Relaxed structures: Hf3Pt2NiAl3

In Hf3Pt2NiAl3, a fraction x of the Hf atoms was replaced by Ti. Every composition used one cell of 9 atoms with 3 of these sites, and the atoms and the lattice relaxed.

Hf3Pt2NiAl3 (P-62m), relaxed in PBEsol (our DFT code):
{"group": "P-62m", "cell": {"a": 7.033, "c": 3.474}, "sites": [["Al", "3g", 0, 0.2461, 0.5], ["Hf", "3f", 0, 0.6043, 0], ["Ni", "1a", 0, 0, 0], ["Pt", "2d", "1/3", "2/3", 0.5]]}

Hf3Pt2NiAl3 (P-62m), relaxed in BLYP (VASP):
{"group": "P-62m", "cell": {"a": 7.156, "c": 3.579}, "sites": [["Al", "3g", 0, 0.2446, 0.5], ["Hf", "3f", 0, 0.6058, 0], ["Ni", "1a", 0, 0, 0], ["Pt", "2d", "1/3", "2/3", 0.5]]}

Hf3Pt2NiAl3 (P-62m), relaxed in OFR2 (VASP):
{"group": "P-62m", "cell": {"a": 7.012, "c": 3.48}, "sites": [["Al", "3g", 0, 0.245, 0.5], ["Hf", "3f", 0, 0.6036, 0], ["Ni", "1a", 0, 0, 0], ["Pt", "2d", "1/3", "2/3", 0.5]]}

Hf3Pt2NiAl3 (P-62m), relaxed in HSE06 (our DFT code):
{"group": "P-62m", "cell": {"a": 7.075, "c": 3.488}, "sites": [["Al", "3g", 0, 0.2448, 0.5], ["Hf", "3f", 0, 0.6018, 0], ["Ni", "1a", 0, 0, 0], ["Pt", "2d", "1/3", "2/3", 0.5]]}

Hf2TiPt2NiAl3 (Amm2), unstable to distortion according to a learned potential, relaxed in PBEsol (our DFT code):
{"group": "Amm2", "cell": {"a": 3.397, "b": 12.107, "c": 7.017}, "sites": [["Al", "2b", 0.5, 0, 0.747], ["Al", "4e", 0.5, 0.1218, 0.1293], ["Hf", "4d", 0, 0.1978, 0.8032], ["Ni", "2a", 0, 0, 0.0002], ["Pt", "4e", 0.5, 0.164, 0.499], ["Ti", "2a", 0, 0, 0.3899]]}

Hf2TiPt2NiAl3 (Amm2), unstable to distortion according to a learned potential, relaxed in BLYP (VASP):
{"group": "Amm2", "cell": {"a": 3.525, "b": 12.302, "c": 7.115}, "sites": [["Al", "2b", 0.5, 0, 0.7491], ["Al", "4e", 0.5, 0.1208, 0.1285], ["Hf", "4d", 0, 0.1973, 0.8034], ["Ni", "2a", 0, 0, 0.0007], ["Pt", "4e", 0.5, 0.1644, 0.4991], ["Ti", "2a", 0, 0, 0.3883]]}

Hf2TiPt2NiAl3 (Amm2), unstable to distortion according to a learned potential, relaxed in OFR2 (VASP):
{"group": "Amm2", "cell": {"a": 3.416, "b": 12.065, "c": 6.987}, "sites": [["Al", "2b", 0.5, 0, 0.7494], ["Al", "4e", 0.5, 0.1214, 0.128], ["Hf", "4d", 0, 0.1982, 0.8025], ["Ni", "2a", 0, 0, 0.0009], ["Pt", "4e", 0.5, 0.164, 0.4989], ["Ti", "2a", 0, 0, 0.3908]]}

Hf2TiPt2NiAl3 (Amm2), unstable to distortion according to a learned potential, relaxed in HSE06 (our DFT code):
{"group": "Amm2", "cell": {"a": 3.426, "b": 12.151, "c": 7.026}, "sites": [["Al", "2b", 0.5, 0, 0.7505], ["Al", "4e", 0.5, 0.1215, 0.1273], ["Hf", "4d", 0, 0.1989, 0.8012], ["Ni", "2a", 0, 0, 0.0034], ["Pt", "4e", 0.5, 0.1626, 0.4977], ["Ti", "2a", 0, 0, 0.3937]]}

HfTi2Pt2NiAl3 (Amm2), unstable to distortion according to a learned potential, relaxed in PBEsol (our DFT code):
{"group": "Amm2", "cell": {"a": 3.267, "b": 12.198, "c": 6.988}, "sites": [["Al", "2b", 0.5, 0, 0.2499], ["Al", "4e", 0.5, 0.1305, 0.8776], ["Hf", "2a", 0, 0, 0.6078], ["Ni", "2a", 0, 0, 0.9986], ["Pt", "4e", 0.5, 0.1687, 0.4993], ["Ti", "4d", 0, 0.1936, 0.195]]}

HfTi2Pt2NiAl3 (Amm2), unstable to distortion according to a learned potential, relaxed in BLYP (VASP):
{"group": "Amm2", "cell": {"a": 3.466, "b": 12.251, "c": 7.04}, "sites": [["Al", "2b", 0.5, 0, 0.2466], ["Al", "4e", 0.5, 0.1278, 0.8794], ["Hf", "2a", 0, 0, 0.6059], ["Ni", "2a", 0, 0, 0.0006], ["Pt", "4e", 0.5, 0.1687, 0.4991], ["Ti", "4d", 0, 0.1943, 0.195]]}

Ti3Pt2NiAl3 (P-62m), unstable to distortion according to a learned potential, relaxed in PBEsol (our DFT code):
{"group": "P-62m", "cell": {"a": 6.999, "c": 3.155}, "sites": [["Al", "3g", 0, 0.2599, 0.5], ["Ni", "1a", 0, 0, 0], ["Pt", "2d", "1/3", "2/3", 0.5], ["Ti", "3f", 0, 0.6136, 0]]}

Ti3Pt2NiAl3 (P-62m), unstable to distortion according to a learned potential, relaxed in BLYP (VASP):
{"group": "P-62m", "cell": {"a": 7.033, "c": 3.363}, "sites": [["Al", "3g", 0, 0.2547, 0.5], ["Ni", "1a", 0, 0, 0], ["Pt", "2d", "1/3", "2/3", 0.5], ["Ti", "3f", 0, 0.612, 0]]}

Ti3Pt2NiAl3 (P-62m), unstable to distortion according to a learned potential, relaxed in OFR2 (VASP):
{"group": "P-62m", "cell": {"a": 6.977, "c": 3.183}, "sites": [["Al", "3g", 0, 0.2582, 0.5], ["Ni", "1a", 0, 0, 0], ["Pt", "2d", "1/3", "2/3", 0.5], ["Ti", "3f", 0, 0.6128, 0]]}

Ti3Pt2NiAl3 (P-62m), unstable to distortion according to a learned potential, relaxed in HSE06 (our DFT code):
{"group": "P-62m", "cell": {"a": 6.995, "c": 3.183}, "sites": [["Al", "3g", 0, 0.2574, 0.5], ["Ni", "1a", 0, 0, 0], ["Pt", "2d", "1/3", "2/3", 0.5], ["Ti", "3f", 0, 0.6117, 0]]}
